Relaxed surfaces of Cs2GeSe3 (Cmce)

Miller indices refer to the conventional cell with roughly a = 7.4 Å, b = 14.1 Å, c = 19.8 Å. A slab's termination, or an adsorbate's site, needn't be the most stable one. Unless it was free, the lattice is the bulk crystal's, which may come from another functional.

A (001) slab (8 Cs, 4 Ge and 12 Se atoms), relaxed in r2SCAN+rVV10:
24
Lattice="7.2738 0 0 3.6369 6.9339 0 0 0 33.1965" pbc="T T F"
Se 7.274 6.073 8.144
Cs 3.637 5.977 8.338
Se 3.637 2.768 9.52
Ge 3.637 0.518 9.96
Cs 7.274 3.227 10.337
Se 5.491 6.882 11.557
Se 9.056 6.882 11.557
Cs 3.637 3.84 12.933
Ge 7.274 6.388 13.169
Se 7.274 4.187 13.791
Cs 7.274 0.85 14.77
Se 3.637 0.946 14.907
Se 7.274 0.946 18.29
Cs 3.637 0.85 18.427
Se 3.637 4.187 19.406
Ge 3.637 6.388 20.027
Cs 7.274 3.84 20.264
Se 5.419 6.882 21.639
Se 9.128 6.882 21.639
Cs 3.637 3.227 22.859
Ge 7.274 0.518 23.236
Se 7.274 2.768 23.676
Cs 7.274 5.977 24.858
Se 3.637 6.073 25.052

A (112) slab (16 Cs, 8 Ge and 24 Se atoms), relaxed in r2SCAN+rVV10 with the first 26 atoms held:
48
Lattice="7.8298 0 0 -1.0727 23.9735 0 0 0 30.8149" pbc="T T F"
Se 5.302 21.253 12.846
Cs 2.782 23.719 12.851
Cs -0.02 11.57 13.106
Ge 4.919 14.809 13.372
Cs 3.528 8.918 13.622
Se 3.623 12.741 13.634
Se 0.211 0.719 13.688
Se 3.613 16.654 13.735
Cs 1.839 4.11 14.378
Ge 6.608 22.361 14.365
Se 6.881 14.733 14.544
Se 0.74 21.331 14.929
Se 4.784 2.385 15.11
Se 6.473 8.983 15.495
Ge 6.745 1.355 15.674
Cs 3.685 19.606 15.661
Se 1.911 7.063 16.304
Se 1.9 10.975 16.405
Cs 1.996 14.798 16.416
Se 5.313 22.997 16.35
Ge 0.605 8.907 16.667
Cs 5.544 12.146 16.933
Se 0.222 2.463 17.193
Cs 1.669 23.97 17.188
Se 1.923 17.791 18.279
Cs -0.597 20.258 18.283
Cs 6.798 12.347 8.519
Se 1.882 12.724 10.154
Se 5.034 10.486 10.798
Se 5.28 14.428 10.964
Ge 3.892 12.443 11.227
Cs 0.872 15.992 11.688
Cs 4.646 7.72 18.365
Ge 1.64 11.207 18.83
Se 0.281 9.197 19.074
Se 3.634 21.167 19.181
Se 0.427 13.108 19.31
Cs 6.376 0.55 19.761
Ge 3.251 18.858 19.844
Se 3.645 10.941 19.904
Se 5.207 17.762 20.341
Se 0.351 22.822 20.505
Cs 0.428 16.309 20.975
Ge 2.322 21.855 21.177
Cs 6.535 11.152 21.573
Se 2.026 19.491 21.865
Cs 6.038 20.586 22.437
Se 3.571 23.059 22.632

A (112) slab (24 Cs, 12 Ge and 36 Se atoms), relaxed in r2SCAN+rVV10 with the first 25 atoms held:
72
Lattice="7.8298 0 0 -1.0727 23.9735 0 0 0 36.2473" pbc="T T F"
Se 6.473 8.983 15.495
Ge 6.745 1.355 15.674
Cs 3.685 19.606 15.661
Se 1.911 7.063 16.304
Se 1.9 10.975 16.405
Cs 1.996 14.798 16.416
Se 5.313 22.997 16.35
Ge 0.605 8.907 16.667
Cs 5.544 12.146 16.933
Se 0.222 2.463 17.193
Cs 1.669 23.97 17.188
Se 1.923 17.791 18.279
Cs -0.597 20.258 18.283
Cs 4.431 8.108 18.538
Ge 1.541 11.347 18.804
Cs 0.15 5.456 19.055
Se 0.245 9.279 19.067
Se 3.59 21.231 19.121
Se 0.234 13.192 19.167
Cs 6.29 0.649 19.811
Ge 3.23 18.9 19.797
Se 3.502 11.272 19.976
Se 5.192 17.869 20.361
Se 0.332 22.897 20.543
Se 3.094 5.521 20.928
Cs 7.046 13.037 8.765
Se 2.205 12.871 10.24
Se 5.504 10.922 11.031
Ge 4.149 12.744 11.405
Se 5.473 14.838 11.354
Se 5.381 21.154 12.827
Cs -0.383 18.105 13.009
Cs 2.861 23.58 13.037
Cs 0.006 12.633 13.237
Se 2.959 16.804 13.541
Cs 3.597 9.28 13.609
Ge 4.61 15.226 13.599
Se 0.19 0.702 13.676
Se 3.74 12.935 13.816
Ge 6.605 22.343 14.339
Cs 1.749 4.044 14.499
Se 0.723 21.27 14.962
Se 4.762 2.374 15.147
Se 6.233 15.467 15.224
Cs 0.277 16.188 21.063
Ge 2.303 21.88 21.131
Se 6.38 3.589 21.705
Cs 6.455 11.306 21.833
Se 1.936 19.528 21.783
Se 6.299 7.514 21.881
Ge 5.056 5.386 22.101
Cs 2.311 8.689 22.422
Cs 6.128 20.504 22.586
Se 3.568 23.011 22.652
Cs 3.837 16.426 23.454
Se 6.642 14.241 23.739
Cs 1.276 4.26 23.764
Ge 6.105 7.701 24.293
Se 4.74 5.693 24.528
Se 0.505 17.598 24.629
Se 4.932 9.624 24.819
Cs 2.075 20.967 25.243
Se 0.295 7.437 25.345
Ge 0.117 15.298 25.324
Se 4.857 18.996 25.687
Se 2.047 14.179 25.867
Cs 5.142 12.762 26.471
Ge 6.867 18.261 26.522
Cs 3.172 7.638 27.02
Se 6.732 15.939 27.341
Cs 2.692 17.101 27.883
Se 0.138 19.602 27.977

A (021) slab (16 Cs, 8 Ge and 24 Se atoms), relaxed in r2SCAN+rVV10 with the first 16 atoms held:
48
Lattice="7.2738 0 0 3.6369 21.3737 0 0 0 29.4978" pbc="T T F"
Cs 3.637 9.037 13.336
Se 7.274 14.753 13.361
Se 7.274 8.946 13.453
Ge 3.637 3.594 13.729
Cs 3.637 14.033 14.028
Cs 7.274 5.586 14.519
Se 3.637 5.729 14.557
Se 1.855 2.249 14.749
Se 5.419 2.249 14.749
Se 7.274 20.144 14.941
Cs 3.637 20.287 14.978
Cs 7.274 11.839 15.469
Ge 3.637 0.905 15.769
Se 3.637 16.926 16.045
Se 3.637 11.119 16.137
Cs 7.274 16.836 16.162
Se 3.393 17.839 8.289
Se 5.528 0.036 8.607
Cs 3.612 9.824 9.041
Cs 6.965 18.098 9.006
Se 7.207 14.506 9.411
Ge 10.515 19.801 9.378
Se 7.244 9.03 9.5
Cs 3.559 14.643 9.865
Cs 7.319 2.405 11.011
Se 4.359 20.1 11.337
Se 3.649 3.477 11.448
Ge 7.255 10.132 11.484
Ge 7.239 13.475 11.453
Se 5.451 11.811 11.631
Se 9.045 11.823 11.607
Cs 4.012 0.033 11.802
Cs 3.262 4.466 17.696
Se 9.139 14.049 17.891
Se 5.459 14.061 17.867
Ge 3.672 12.398 18.045
Ge 3.656 15.74 18.014
Se 3.625 1.022 18.05
Se 6.552 5.772 18.161
Cs 7.229 2.094 18.487
Cs 7.351 11.229 19.633
Se 3.667 16.842 19.998
Ge 7.669 6.071 20.12
Se 3.703 11.367 20.087
Cs 3.946 7.775 20.492
Cs 7.299 16.049 20.457
Se 1.745 4.463 20.891
Se 7.518 8.034 21.209

A (111) slab (16 Cs, 8 Ge and 24 Se atoms), relaxed in r2SCAN+rVV10 with the first 22 atoms held:
48
Lattice="7.8298 0 0 3.3786 21.2191 0 0 0 29.8504" pbc="T T F"
Se 5.192 4.245 12.412
Se 3.613 20.637 12.456
Ge 4.919 18.761 12.577
Cs 7.81 15.562 13.149
Se 3.6 9.761 13.294
Se 1.934 6.22 13.36
Se 3.623 16.829 13.36
Cs 8.136 2.765 13.562
Se 6.881 18.988 13.729
Cs 6.121 7.375 13.921
Cs 3.528 13.13 14.328
Cs 9.825 19.531 15.523
Cs 3.855 4.067 15.93
Se 6.473 13.673 16.121
Cs 1.839 8.677 16.289
Se 8.041 5.222 16.49
Se 9.73 15.832 16.49
Se 6.375 1.681 16.557
Cs 5.544 17.099 16.701
Ge 8.435 13.9 17.274
Se 4.784 7.197 17.438
Se 9.741 12.024 17.395
Cs 6.827 15.313 8.448
Cs 7.309 5.952 10.016
Se 9.726 15.924 9.972
Se 3.526 7.179 10.313
Cs 5.123 10.495 10.327
Se 5.254 17.833 10.324
Se 1.973 3.553 10.408
Cs 8.71 19.461 10.664
Se 5.106 13.994 11.124
Ge 3.897 15.965 11.09
Se 8.142 9.19 11.346
Ge 3.223 5.051 11.551
Ge 2.285 8.281 12.099
Ge 7.691 3.161 17.752
Ge 6.752 6.391 18.3
Se 1.833 2.252 18.505
Se 8.247 18.666 18.727
Ge 9.456 16.696 18.761
Cs 4.644 13.2 19.187
Se 8.003 7.889 19.443
Cs 4.852 0.947 19.524
Se 6.45 4.263 19.537
Se 8.1 14.828 19.526
Cs 2.666 5.489 19.834
Se 3.627 16.737 19.878
Cs 6.527 17.348 21.402

A (110) slab (16 Cs, 8 Ge and 24 Se atoms), relaxed in r2SCAN+rVV10 with the first 24 atoms held:
48
Lattice="7.8298 0 0 0 20.2177 0 0 0 31.6798" pbc="T T F"
Se 3.59 10.109 12.651
Cs 7.81 18.946 12.77
Se 0.332 12.278 12.955
Cs 1.996 3.231 13.828
Se 1.923 6.755 13.79
Ge 2.294 11.712 13.984
Ge 3.23 8.506 14.475
Cs 3.528 16.987 14.631
Se 3.6 13.463 14.669
Se 5.192 7.94 15.504
Cs 5.544 1.271 15.689
Se 1.934 10.109 15.808
Se 1.9 0 15.872
Cs 6.121 11.38 15.991
Se 6.473 18.049 16.176
Se 0.234 3.354 17.01
Cs 0.306 6.878 17.048
Ge 0.605 18.615 17.205
Ge 1.541 1.603 17.696
Cs 1.839 13.339 17.852
Se 1.911 16.864 17.89
Se 3.502 2.169 18.725
Cs 3.855 8.838 18.909
Se 0.245 0 19.028
Cs 6.863 17.343 8.306
Se 5.242 0.082 9.318
Cs 1.213 1.408 9.478
Se 2.01 18.103 9.608
Se 3.757 3.497 10.605
Ge 3.98 18.684 10.641
Ge 4.959 1.687 11.202
Se 5.251 16.866 11.307
Cs 5.15 13.32 11.605
Se 6.917 2.079 12.327
Se 3.621 -0.002 12.479
Cs 7.201 8.771 12.576
Cs 4.464 18.88 19.104
Se 0.213 10.107 19.201
Se 4.747 12.188 19.353
Cs 6.515 3.211 20.075
Se 6.413 6.757 20.373
Ge 6.705 11.796 20.478
Ge 7.685 8.575 21.039
Se 0.077 13.605 21.075
Se 1.825 7.994 22.072
Cs 2.622 11.517 22.202
Se 6.422 10.191 22.362
Cs 4.802 7.234 23.374

A (010) slab (16 Cs, 8 Ge and 24 Se atoms), relaxed in r2SCAN+rVV10 with the first 12 atoms held:
48
Lattice="7.2738 0 0 0 20.2177 0 0 0 29.5965" pbc="T T F"
Cs 0 3.231 12.197
Cs 3.637 6.878 12.197
Se 0 12.278 14.075
Se 3.637 18.049 14.075
Cs 3.637 11.38 14.473
Cs 0 18.946 14.473
Cs 3.637 1.271 15.124
Cs 0 8.838 15.124
Se 0 2.169 15.522
Se 3.637 7.94 15.522
Cs 0 13.339 17.4
Cs 3.637 16.987 17.4
Cs 0 0.89 8.394
Cs 3.637 9.219 8.394
Se 3.637 1.826 8.495
Se 0 8.283 8.495
Se 0 13.329 10.251
Se 3.637 16.998 10.251
Ge 3.637 1.55 10.748
Ge 0 8.558 10.748
Cs 3.637 13.505 10.958
Cs 0 16.822 10.958
Se 1.837 0.024 11.489
Se 5.437 0.024 11.489
Se 1.8 10.084 11.489
Se 5.474 10.084 11.489
Ge 0 11.692 11.853
Ge 3.637 18.635 11.853
Se 3.637 3.369 12.148
Se 0 6.74 12.148
Se 3.637 13.478 17.448
Se 0 16.849 17.448
Ge 0 1.583 17.743
Ge 3.637 8.526 17.743
Se 1.837 10.133 18.108
Se 5.437 10.133 18.108
Se 1.8 20.193 18.108
Se 5.474 20.193 18.108
Cs 3.637 3.396 18.639
Cs 0 6.713 18.639
Ge 3.637 11.659 18.849
Ge 0 18.667 18.849
Se 0 3.22 19.345
Se 3.637 6.889 19.345
Se 3.637 11.934 21.101
Se 0 18.392 21.101
Cs 0 10.999 21.202
Cs 3.637 19.328 21.202

A (223) slab (32 Cs, 16 Ge and 48 Se atoms), relaxed in r2SCAN+rVV10 with the first 63 atoms held:
96
Lattice="7.8298 0 0 2.3059 44.8158 0 0 0 32.9704" pbc="T T F"
Se 5.4 35.076 12.947
Ge 4.919 16.804 13.039
Ge 6.608 24.422 13.109
Cs 7.81 13.557 13.168
Se 3.613 18.68 13.176
Se 3.711 28.48 13.365
Se 3.623 14.784 13.55
Se 8.658 37.164 13.608
Se 8.57 23.467 13.794
Cs 3.528 10.987 14.002
Ge 5.673 27.526 14.049
Se 8.668 33.268 13.983
Cs 4.471 38.39 13.991
Ge 7.362 35.143 14.12
Se 6.881 16.872 14.211
Cs 3.855 1.79 14.348
Se 8.681 44.156 14.642
Cs 3.685 21.843 14.73
Se 5.313 25.293 15.003
Se 0.211 2.857 15.061
Cs 1.839 6.307 15.335
Se 6.979 28.81 15.422
Cs 1.669 26.361 15.717
Se 6.473 11.279 15.853
Ge 8.298 37.824 15.945
Ge 7.681 0.625 16.015
Cs 1.996 17.163 16.063
Cs 3.359 34.577 16.074
Se 6.991 39.699 16.082
Se 4.784 4.683 16.271
Se 1.9 13.367 16.514
Se 7.002 35.803 16.456
Se 4.119 44.486 16.7
Se 1.911 9.471 16.889
Cs 5.544 14.593 16.897
Cs 6.907 32.006 16.908
Ge 6.745 3.729 16.955
Ge 0.605 11.346 17.026
Se 2.43 37.891 17.117
Cs 7.233 22.809 17.254
Se 1.923 20.36 17.548
Cs 7.064 42.863 17.635
Se 6.385 1.496 17.909
Se 3.59 23.877 17.967
Cs 5.218 27.326 18.241
Se 8.052 5.013 18.328
Cs 2.742 2.564 18.623
Se 2.022 32.298 18.759
Ge 1.541 14.027 18.851
Ge 3.23 21.644 18.921
Cs 4.431 10.78 18.979
Se 8.064 15.902 18.988
Cs 5.374 38.182 18.968
Se 8.162 25.703 19.177
Se 8.075 12.006 19.362
Se 5.279 34.386 19.42
Se 5.192 20.69 19.606
Se 5.29 30.49 19.795
Cs 8.922 35.612 19.803
Ge 2.294 24.748 19.861
Ge 3.983 32.365 19.932
Se 3.502 14.094 20.023
Cs 2.782 43.828 20.159
Cs 6.8 13.773 8.515
Se 1.889 14.321 10.094
Se 5.272 16.139 10.691
Se 5.05 12.204 11.013
Ge 3.898 14.191 11.197
Cs 8.719 17.733 11.222
Cs 2.421 34.918 11.411
Cs 2.834 25.463 11.626
Se 5.365 23.095 11.753
Se 6.953 26.679 12.155
Cs 8.525 29.948 12.593
Cs 8.207 19.25 20.386
Se 5.411 41.391 20.512
Se 1.95 22.486 20.814
Se 4.756 0.053 20.975
Cs 6.394 3.434 21.115
Se 3.537 26.068 21.222
Cs 6.074 23.713 21.35
Cs 6.48 14.276 21.585
Cs 8.007 31.444 21.735
Ge 5.001 34.939 21.786
Ge 6.704 42.665 21.94
Se 3.789 36.893 22.017
Se 1.451 1.828 22.052
Se 3.649 32.98 22.29
Se 8.662 41.661 22.599
Ge 3.427 0.978 22.859
Se 7 34.835 22.902
Cs 3.878 40.25 23.346
Se 5.458 43.542 23.853
Se 4.653 2.374 24.154
Cs 9.454 44.733 24.293
Cs 2.07 35.238 24.495

A (100) slab (24 Cs, 12 Ge and 36 Se atoms), relaxed in r2SCAN+rVV10:
72
Lattice="13.8679 0 0 0 20.2177 0 0 0 27.2179" pbc="T T F"
Se 6.934 0 8.244
Se 0 10.109 8.244
Ge 7.378 1.646 9.966
Se 5.825 3.335 9.989
Se 12.758 6.774 9.989
Ge 0.444 8.463 9.966
Ge 13.424 11.755 9.966
Se 1.109 13.443 9.989
Se 8.043 16.883 9.989
Ge 6.49 18.572 9.966
Cs 3.389 0.972 10.066
Se 9.542 2.407 10.145
Cs 12.835 3.382 10.069
Cs 5.901 6.727 10.069
Se 2.608 7.702 10.145
Cs 10.323 9.137 10.066
Cs 3.545 11.081 10.066
Se 11.26 12.516 10.145
Cs 7.967 13.491 10.069
Cs 1.033 16.836 10.069
Se 4.326 17.811 10.145
Cs 10.479 19.246 10.066
Se 0 0 11.808
Se 6.934 0 11.762
Se 0 10.109 11.762
Se 6.934 10.109 11.808
Cs 10 1.387 13.609
Ge 0.592 1.587 13.609
Se 2.817 2.062 13.609
Cs 6.183 3.186 13.609
Se 13.001 3.35 13.609
Se 6.067 6.759 13.609
Cs 13.117 6.923 13.609
Se 9.75 8.047 13.609
Ge 7.526 8.522 13.609
Cs 3.066 8.722 13.609
Cs 10.802 11.496 13.609
Ge 6.342 11.696 13.609
Se 4.117 12.171 13.609
Cs 0.751 13.295 13.609
Se 7.801 13.459 13.609
Se 0.867 16.868 13.609
Cs 7.685 17.032 13.609
Se 11.051 18.156 13.609
Ge 13.276 18.631 13.609
Cs 3.868 18.83 13.609
Se 0 0 15.41
Se 6.934 10.109 15.41
Se 6.934 0 15.456
Se 0 10.109 15.456
Se 9.542 2.407 17.073
Cs 12.835 3.382 17.149
Cs 5.901 6.727 17.149
Se 2.608 7.702 17.073
Se 11.26 12.516 17.073
Cs 7.967 13.491 17.149
Cs 1.033 16.836 17.149
Se 4.326 17.811 17.073
Cs 3.389 0.972 17.152
Se 5.825 3.335 17.229
Se 12.758 6.774 17.229
Cs 10.323 9.137 17.152
Cs 3.545 11.081 17.152
Se 1.109 13.443 17.229
Se 8.043 16.883 17.229
Cs 10.479 19.246 17.152
Ge 7.378 1.646 17.252
Ge 0.444 8.463 17.252
Ge 13.424 11.755 17.252
Ge 6.49 18.572 17.252
Se 6.934 0 18.974
Se 0 10.109 18.974

A (221) slab (32 Cs, 16 Ge and 48 Se atoms), relaxed in r2SCAN+rVV10 with the first 59 atoms held:
96
Lattice="7.8298 0 0 3.3786 40.9453 0 0 0 33.0796" pbc="T T F"
Cs 7.81 17.42 13.022
Se 3.623 18.704 13.04
Ge 3.23 6.841 13.062
Ge 2.294 10.084 13.082
Se 6.881 20.894 13.082
Se 9.851 36.977 13.063
Se 5.279 39.167 13.104
Cs 8.922 40.451 13.123
Se 5.192 6.12 13.99
Se 3.6 11.706 14.034
Cs 5.218 32.063 13.977
Ge 3.983 37.374 14.168
Cs 7.233 27.451 14.313
Se 1.934 8.215 14.631
Cs 3.528 15.192 14.551
Se 5.29 35.537 14.569
Se 3.59 28.677 14.694
Se 0.234 1.354 14.756
Cs 1.996 21.699 14.774
Cs 6.121 9.441 15.012
Ge 4.919 40.463 15.157
Cs 8.136 4.829 15.348
Se 9.753 25.186 15.291
Se 8.162 30.771 15.336
Se 6.473 15.998 16.243
Ge 3.23 26.807 16.243
Cs 7.81 37.386 16.202
Se 3.623 38.67 16.221
Se 1.9 18.188 16.285
Cs 5.544 19.472 16.303
Ge 10.124 30.05 16.263
Se 6.881 40.86 16.262
Cs 1.839 11.083 17.158
Se 5.192 26.086 17.17
Se 3.6 31.672 17.215
Ge 8.435 16.395 17.349
Cs 3.855 6.471 17.494
Se 1.911 14.558 17.75
Cs 3.528 35.158 17.732
Se 9.764 28.181 17.811
Se 8.041 7.698 17.875
Se 8.064 21.32 17.937
Cs 6.447 0.72 17.954
Cs 6.121 29.407 18.193
Ge 9.37 19.484 18.338
Se 6.375 4.207 18.472
Se 4.784 9.792 18.516
Cs 8.136 24.795 18.528
Ge 7.681 5.828 19.424
Ge 6.745 9.071 19.443
Cs 4.431 16.407 19.383
Se 8.075 17.691 19.402
Se 3.502 19.881 19.443
Se 6.473 35.964 19.424
Se 9.73 38.153 19.465
Cs 5.544 39.438 19.484
Cs 9.669 31.049 20.339
Se 1.813 5.107 20.351
Se 8.052 10.692 20.395
Cs 6.834 16.541 8.414
Se 1.97 17.087 9.848
Se 5.178 19.299 9.871
Cs 8.975 20.579 10.169
Cs 5.144 12.027 11.001
Ge 3.946 17.496 10.954
Se 5.226 15.598 11.284
Cs 7.301 7.459 11.368
Se 3.553 8.734 11.496
Se 3.662 22.454 11.641
Cs 6.873 36.427 11.623
Ge 4.902 20.598 11.971
Se 1.981 5.186 12.139
Se 8.144 10.848 12.204
Cs 3.746 26.097 20.541
Ge 8.451 36.307 20.529
Cs 6.533 20.65 20.939
Se 9.766 34.495 20.881
Se 6.392 7.162 20.996
Cs 2.742 8.484 21.183
Se 8.092 27.591 21.177
Se 4.836 0.31 21.262
Cs 4.822 3.932 21.503
Se 4.636 29.353 21.565
Ge 9.452 39.332 21.582
Se 6.44 24.107 21.812
Cs 4.591 36.049 22.504
Ge 6.634 29.006 22.632
Se 8.151 37.554 22.63
Se 3.62 39.594 22.68
Ge 7.718 25.792 22.755
Se 7.733 30.81 23.432
Se 9.674 25.036 23.695
Cs 6.539 40.344 24.116
Se 6.499 27.201 24.33
Cs 2.468 28.534 24.31
Cs 4.841 24.133 24.86

A (332) slab (40 Cs, 20 Ge and 60 Se atoms), relaxed in r2SCAN+rVV10 with the first 72 atoms held:
120
Lattice="7.8298 0 0 -1.0727 62.0063 0 0 0 31.6382" pbc="T T F"
Ge 3.23 6.262 12.576
Cs 0.766 52.518 12.683
Ge 2.294 9.5 12.762
Cs 2.782 47.895 12.782
Cs -0.02 16.829 13.078
Ge -0.468 57.813 13.146
Se 3.623 18.11 13.162
Se 6.968 49.1 13.225
Se 6.881 20.295 13.316
Se 5.192 5.494 13.465
Se 0.838 55.958 13.452
Se 5.302 45.583 13.642
Se 3.6 11.07 13.796
Se 0.234 0.695 13.985
Se 3.711 51.159 13.973
Se 2.022 36.358 14.122
Se 1.934 7.553 14.212
Se 5.279 38.543 14.275
Ge 0.468 60.847 14.292
Cs 1.093 39.824 14.36
Cs 3.528 14.525 14.491
Cs 6.121 8.758 14.656
Ge 6.608 47.153 14.676
Cs 0.306 4.135 14.755
Cs 5.218 31.403 14.783
Cs 7.233 26.78 14.882
Ge 5.673 50.391 14.862
Cs 1.996 21.013 15.047
Ge 3.983 36.698 15.246
Cs 3.359 57.72 15.178
Se 3.59 27.985 15.326
Se -0.828 59.002 15.263
Se 2.43 61.186 15.416
Se 5.29 34.843 15.552
Se 0.74 46.386 15.565
Se 1.923 24.468 15.742
Se -0.851 51.961 15.896
Se 0.332 30.044 16.073
Se 3.613 41.587 16.086
Se 6.473 15.243 16.222
Se 5.313 48.444 16.313
Se 1.9 17.428 16.376
Ge 4.919 39.732 16.392
Cs 5.544 18.709 16.46
Cs -0.923 55.417 16.591
Ge 3.23 26.038 16.776
Cs 1.669 49.65 16.756
Cs 1.839 10.288 16.883
Cs 3.685 45.026 16.855
Cs 3.855 5.665 16.982
Ge 2.294 29.276 16.962
Cs 5.374 61.904 17.147
Ge 0.605 15.583 17.346
Cs -0.02 36.605 17.278
Se 0.211 6.87 17.426
Se 3.623 37.887 17.363
Se 6.881 40.072 17.516
Se 1.911 13.728 17.653
Se 5.192 25.271 17.665
Se 6.375 3.353 17.843
Se 3.6 30.847 17.996
Se 4.784 8.929 18.174
Se 0.234 20.472 18.186
Se 2.022 56.134 18.323
Se 1.934 27.329 18.413
Ge 1.541 18.617 18.493
Se 5.279 58.319 18.476
Cs 1.093 59.601 18.561
Ge 7.681 4.923 18.877
Cs 6.121 28.535 18.857
Cs 0.306 23.912 18.955
Ge 6.745 8.161 19.063
Cs 6.839 16.171 8.438
Se 1.97 16.653 9.904
Se 5.19 18.848 10.031
Cs 1.13 20.145 10.378
Cs 2.43 57.012 10.557
Cs 5.142 11.547 10.776
Cs 7.301 6.965 10.912
Ge 3.95 17.005 11.024
Se 3.553 8.234 11.109
Se 5.228 15.088 11.264
Se 1.982 4.656 11.568
Se 0.312 10.309 11.931
Se 3.658 21.914 11.946
Se 5.381 57.487 12.034
Se 0.782 59.654 12.149
Ge 4.904 20.056 12.188
Cs 4.392 61.12 12.365
Cs 6.879 35.825 12.68
Cs -0.723 46.281 18.926
Cs 5.104 51.165 18.958
Cs 2.072 40.824 19.059
Cs 4.495 15.351 19.261
Ge 4.001 56.416 19.443
Se 0.29 16.77 19.489
Se 3.517 18.938 19.613
Se 3.584 47.722 19.648
Se 1.831 4.101 19.706
Se 5.316 54.589 19.701
Se 0.165 9.755 20.08
Se 1.941 44.207 20.113
Se 0.141 49.494 20.115
Se 3.778 61.322 20.435
Se 6.422 6.179 20.53
Cs 2.681 7.46 20.726
Ge 5.007 59.377 20.653
Cs 4.833 2.902 20.862
Cs 6.473 19.44 21.072
Ge 3.214 45.848 21.136
Ge 2.129 49.07 21.174
Cs 0.16 56.017 21.406
Se 3.697 57.554 21.604
Se -0.822 59.566 21.761
Se 5.174 45.052 22.032
Se 3.234 50.823 22.075
Se 1.988 47.179 22.775
Cs 5.812 48.511 22.81
Cs 0.335 44.091 23.153
Cs 2.093 60.25 23.231

A (223) slab (48 Cs, 24 Ge and 72 Se atoms), relaxed in r2SCAN+rVV10 with the first 42 atoms held:
144
Lattice="7.8298 0 0 2.3059 44.8158 0 0 0 35.8763" pbc="T T F"
Cs 1.669 26.361 15.717
Se 6.473 11.279 15.853
Ge 8.298 37.824 15.945
Ge 7.681 0.625 16.015
Cs 1.996 17.163 16.063
Cs 3.359 34.577 16.074
Se 6.991 39.699 16.082
Se 4.784 4.683 16.271
Se 1.9 13.367 16.514
Se 7.002 35.803 16.456
Se 4.119 44.486 16.7
Se 1.911 9.471 16.889
Cs 5.544 14.593 16.897
Cs 6.907 32.006 16.908
Ge 6.745 3.729 16.955
Ge 0.605 11.346 17.026
Se 2.43 37.891 17.117
Cs 7.233 22.809 17.254
Se 1.923 20.36 17.548
Cs 7.064 42.863 17.635
Se 6.385 1.496 17.909
Se 3.59 23.877 17.967
Cs 5.218 27.326 18.241
Se 8.052 5.013 18.328
Cs 2.742 2.564 18.623
Se 2.022 32.298 18.759
Ge 1.541 14.027 18.851
Ge 3.23 21.644 18.921
Cs 4.431 10.78 18.979
Se 8.064 15.902 18.988
Cs 5.374 38.182 18.968
Se 8.162 25.703 19.177
Se 8.075 12.006 19.362
Se 5.279 34.386 19.42
Se 5.192 20.69 19.606
Cs 7.98 8.21 19.814
Se 5.29 30.49 19.795
Cs 8.922 35.612 19.803
Ge 2.294 24.748 19.861
Ge 3.983 32.365 19.932
Se 3.502 14.094 20.023
Cs 2.782 43.828 20.159
Cs 7.179 14.477 8.665
Cs 7.537 4.451 8.828
Se 2.252 2.01 8.947
Se 3.717 5.688 9.306
Cs 5.273 9.165 9.876
Se 2.317 14.261 10.129
Ge 3.423 3.426 10.273
Se 3.338 38.414 10.348
Se 0.441 7.543 10.466
Cs 7.173 38.992 10.451
Se 5.537 16.473 10.993
Se 5.407 2.629 11.13
Ge 2.389 6.548 11.159
Se 5.673 12.556 11.151
Ge 4.253 14.37 11.305
Cs 2.572 35.105 11.267
Ge 3.258 40.464 11.353
Cs 0.23 0.295 11.49
Se 9.163 41.565 11.64
Se 5.553 22.923 11.735
Cs 2.953 25.239 11.689
Se 1.983 4.329 12.091
Cs 7.533 19.905 12.168
Se 7.142 26.536 12.193
Se 5.131 41.235 12.339
Se 3.626 7.841 12.624
Cs 8.576 29.926 12.611
Se 2.856 18.591 12.815
Cs 6.269 5.526 12.927
Se 5.47 34.72 13.016
Ge 4.59 17.134 13.138
Ge 6.771 24.268 13.112
Cs 7.904 14.505 13.221
Se 3.775 28.341 13.273
Se 8.581 37.154 13.589
Se 3.841 14.865 13.661
Se 8.691 23.289 13.929
Se 8.837 33.245 13.949
Cs 3.497 11.113 13.951
Ge 5.738 27.403 14.001
Cs 4.666 38.02 14.003
Ge 7.434 35.062 14.132
Cs 3.844 1.831 14.268
Se 6.135 17.745 14.743
Se 8.673 44.155 14.657
Cs 4.021 21.311 14.792
Se 5.381 25.189 14.946
Se 0.237 2.838 15.082
Cs 2.77 41.374 15.174
Cs 1.869 6.325 15.334
Se 6.929 28.775 15.443
Se 5.352 41.413 20.433
Cs 8.106 19.048 20.542
Cs 1.681 28.815 20.703
Se 1.908 22.535 20.794
Se 4.594 0.184 20.93
Cs 5.954 4.062 21.084
Se 3.84 7.628 21.133
Se 3.609 26.034 21.219
Cs 6.131 23.542 21.609
Ge 4.847 35.127 21.744
Se 1.285 2.084 21.947
Cs 6.478 14.26 21.926
Cs 7.616 32.169 21.874
Se 3.444 36.944 21.927
Ge 6.543 42.786 21.875
Se 6.134 10.508 22.215
Se 3.7 33.035 22.287
Se 8.506 41.848 22.603
Ge 5.385 8.239 22.739
Cs 2.071 10.868 22.656
Ge 3.204 1.105 22.764
Cs 3.707 19.847 22.949
Se 6.812 35.469 22.86
Se 7.12 6.782 23.061
Se 6.349 17.532 23.252
Cs 3.705 40.263 23.265
Se 7.15 28.953 23.537
Cs 2.443 5.468 23.708
Se 5.139 43.653 23.684
Se 7.992 21.044 23.785
Se 4.422 2.45 24.141
Cs 7.022 0.134 24.188
Se 3.118 28.624 24.236
Cs 1.916 25.078 24.387
Ge 9.023 29.724 24.523
Ge 5.723 11.003 24.571
Cs 1.88 35.083 24.609
Se 4.302 12.817 24.725
Ge 7.586 18.825 24.717
Se 4.568 22.744 24.746
Se 4.438 8.9 24.883
Se 1.705 17.83 25.411
Cs 5.108 31.197 25.425
Se 8.943 31.775 25.528
Ge 6.552 21.947 25.603
Se 7.658 11.112 25.747
Cs 4.702 16.208 26
Se 6.259 19.685 26.57
Se 7.723 23.363 26.929
Cs 2.438 20.922 27.048
Cs 2.796 10.896 27.211
